Relaxed crystal structures

Mn2(OH)3I (P21/m), relaxed in r2SCAN:
{"group": "P2_1/m", "cell": {"a": 6.576, "b": 6.742, "c": 5.894, "beta": 93.66}, "sites": [["Mn", "2a", 0, 0, 0], ["Mn", "2e", 0.0039, 0.25, 0.5239], ["I", "2e", 0.3537, 0.25, 0.1991], ["O", "2e", 0.8561, 0.25, 0.8432], ["O", "4f", 0.1371, -0.0167, 0.6833], ["H", "2e", 0.71, 0.25, 0.8505], ["H", "4f", 0.2835, 0.97, 0.7022]]}

Mn(IO3)F (Pnma), relaxed in r2SCAN:
{"group": "Pnma", "cell": {"a": 10.053, "b": 6.581, "c": 5.637}, "sites": [["Mn", "4a", 0, 0, 0], ["I", "4c", 0.2898, 0.25, 0.9506], ["O", "4c", 0.4201, 0.25, 0.7224], ["O", "8d", 0.1892, 0.0404, 0.8425], ["F", "4c", 0.0477, 0.25, 0.2102]]}

MnIF7 (C2/m), relaxed in r2SCAN:
{"group": "C2/m", "cell": {"a": 9.043, "b": 5.975, "c": 9.95, "beta": 91.52}, "sites": [["Mn", "2a", 0, 0, 0], ["Mn", "2c", 0, 0, 0.5], ["I", "4i", 0.3621, 0, 0.2588], ["F", "4i", 0.1343, 0, 0.3474], ["F", "4i", 0.1997, 0, 0.0818], ["F", "4i", 0.4343, 0, 0.6961], ["F", "8j", 0.0659, 0.2564, 0.8628], ["F", "8j", 0.1289, 0.2575, 0.6006]]}

MnIF7 (P4/nmm), relaxed in r2SCAN:
{"group": "P4/nmm", "origin": 2, "cell": {"a": 6.106, "c": 6.895}, "sites": [["Mn", "2a", 0.75, 0.25, 0], ["I", "2c", 0.25, 0.25, 0.2684], ["F", "2c", 0.25, 0.25, 0.5352], ["F", "4d", 0, 0, 0], ["F", "8i", 0.25, 0.5581, 0.3168]]}

Ba2MnIF5 (C2/m), relaxed in r2SCAN:
{"group": "C2/m", "cell": {"a": 8.582, "b": 4.351, "c": 11.247, "beta": 116.47}, "sites": [["Ba", "4i", 0.0226, 0.5, 0.2441], ["Mn", "2a", 0, 0, 0], ["I", "2c", 0, 0, 0.5], ["F", "2b", 0, 0.5, 0], ["F", "4i", 0.8674, 0, 0.1133], ["F", "4i", 0.1997, 0, 0.2044]]}

Sr2MnIF5 (C2/m), relaxed in r2SCAN:
{"group": "C2/m", "cell": {"a": 7.879, "b": 4.205, "c": 10.651, "beta": 112.11}, "sites": [["Sr", "4i", 0.0349, 0.5, 0.2471], ["Mn", "2a", 0, 0, 0], ["I", "2c", 0, 0, 0.5], ["F", "2b", 0, 0.5, 0], ["F", "4i", 0.8687, 0, 0.1316], ["F", "4i", 0.2084, 0, 0.2131]]}

Sr2MgIF5 (C2/m), relaxed in r2SCAN:
{"group": "C2/m", "cell": {"a": 8.391, "b": 4.072, "c": 10.627, "beta": 116.99}, "sites": [["Sr", "4i", 0.0022, 0.5, 0.2365], ["Mg", "2a", 0, 0, 0], ["I", "2c", 0, 0, 0.5], ["F", "2b", 0, 0.5, 0], ["F", "4i", 0.8633, 0, 0.1062], ["F", "4i", 0.1927, 0, 0.2019]]}

Ba2MnIF5 (Immm), relaxed in r2SCAN:
{"group": "Immm", "cell": {"a": 7.539, "b": 4.437, "c": 10.797}, "sites": [["Ba", "4j", 0.5, 0, 0.2483], ["Mn", "2a", 0, 0, 0], ["I", "2c", 0.5, 0.5, 0], ["F", "2d", 0.5, 0, 0.5], ["F", "8m", 0.1715, 0, 0.1564]]}

Ba2MnIF5 (Immm), relaxed in HSE06:
{"group": "Immm", "cell": {"a": 7.592, "b": 4.443, "c": 10.808}, "sites": [["Ba", "4j", 0.5, 0, 0.2469], ["Mn", "2a", 0, 0, 0], ["I", "2c", 0.5, 0.5, 0], ["F", "2d", 0.5, 0, 0.5], ["F", "8m", 0.1709, 0, 0.157]]}

Ba2MnIF5 (P21/m), relaxed in r2SCAN:
{"group": "P2_1/m", "cell": {"a": 8.01, "b": 4.401, "c": 11.143, "beta": 111.49}, "sites": [["Ba", "2e", 0.7578, 0.75, 0.5836], ["Ba", "2e", 0.7833, 0.75, 0.0658], ["Mn", "2e", 0.6796, 0.25, 0.8032], ["I", "2e", 0.2281, 0.75, 0.6679], ["F", "2e", 0.7024, 0.75, 0.8039], ["F", "2e", 0.8993, 0.25, 0.7335], ["F", "2e", 0.8906, 0.25, -0.0147], ["F", "2e", 0.5584, 0.25, 0.6011], ["F", "2e", 0.5468, 0.25, 0.9274]]}

Ba2MnIF5 (C2/m), relaxed in HSE06:
{"group": "C2/m", "cell": {"a": 8.712, "b": 10.629, "c": 9.224, "beta": 121.35}, "sites": [["Ba", "4g", 0, 0.2677, 0], ["Ba", "4h", 0, 0.248, 0.5], ["Mn", "4i", 0.01, 0, 0.1943], ["I", "4i", 0.6204, 0, 0.3165], ["F", "4i", 0.1605, 0, 0.0738], ["F", "8j", 0.1764, 0.1598, 0.3254], ["F", "8j", 0.1604, 0.1613, 0.8361]]}

Sr2MnIF5 (Immm), relaxed in HSE06:
{"group": "Immm", "cell": {"a": 7.223, "b": 4.237, "c": 10.498}, "sites": [["Sr", "4j", 0.5, 0, 0.2467], ["Mn", "2a", 0, 0, 0], ["I", "2c", 0.5, 0.5, 0], ["F", "2d", 0.5, 0, 0.5], ["F", "8m", 0.1752, 0, 0.1655]]}

Ra2MnIF5 (Immm), relaxed in HSE06:
{"group": "Immm", "cell": {"a": 7.771, "b": 4.569, "c": 10.967}, "sites": [["Ra", "4j", 0.5, 0, 0.2472], ["Mn", "2a", 0, 0, 0], ["I", "2c", 0.5, 0.5, 0], ["F", "2d", 0.5, 0, 0.5], ["F", "8m", 0.1688, 0, 0.1527]]}

Mn(PF6)I (Imma), relaxed in HSE06:
{"group": "Imma", "cell": {"a": 8.564, "b": 9.887, "c": 8.343}, "sites": [["Mn", "4c", 0.25, 0.25, 0.25], ["P", "4a", 0, 0, 0], ["I", "4e", 0, 0.25, 0.4518], ["F", "8h", 0, 0.9055, 0.151], ["F", "16j", 0.1355, 0.0938, 0.0824]]}

Cs2MnI4 (P21/m), relaxed in r2SCAN:
{"group": "P2_1/m", "cell": {"a": 7.951, "b": 8.359, "c": 11.181, "beta": 111.98}, "sites": [["Cs", "2e", 0.7819, 0.25, 0.5905], ["Cs", "2e", 0.3395, 0.25, 0.0349], ["Mn", "2e", 0.9099, 0.25, 0.2192], ["I", "2e", 0.8126, 0.25, 0.9586], ["I", "2e", 0.2695, 0.25, 0.3552], ["I", "4f", 0.7538, 0.9949, 0.2827]]}
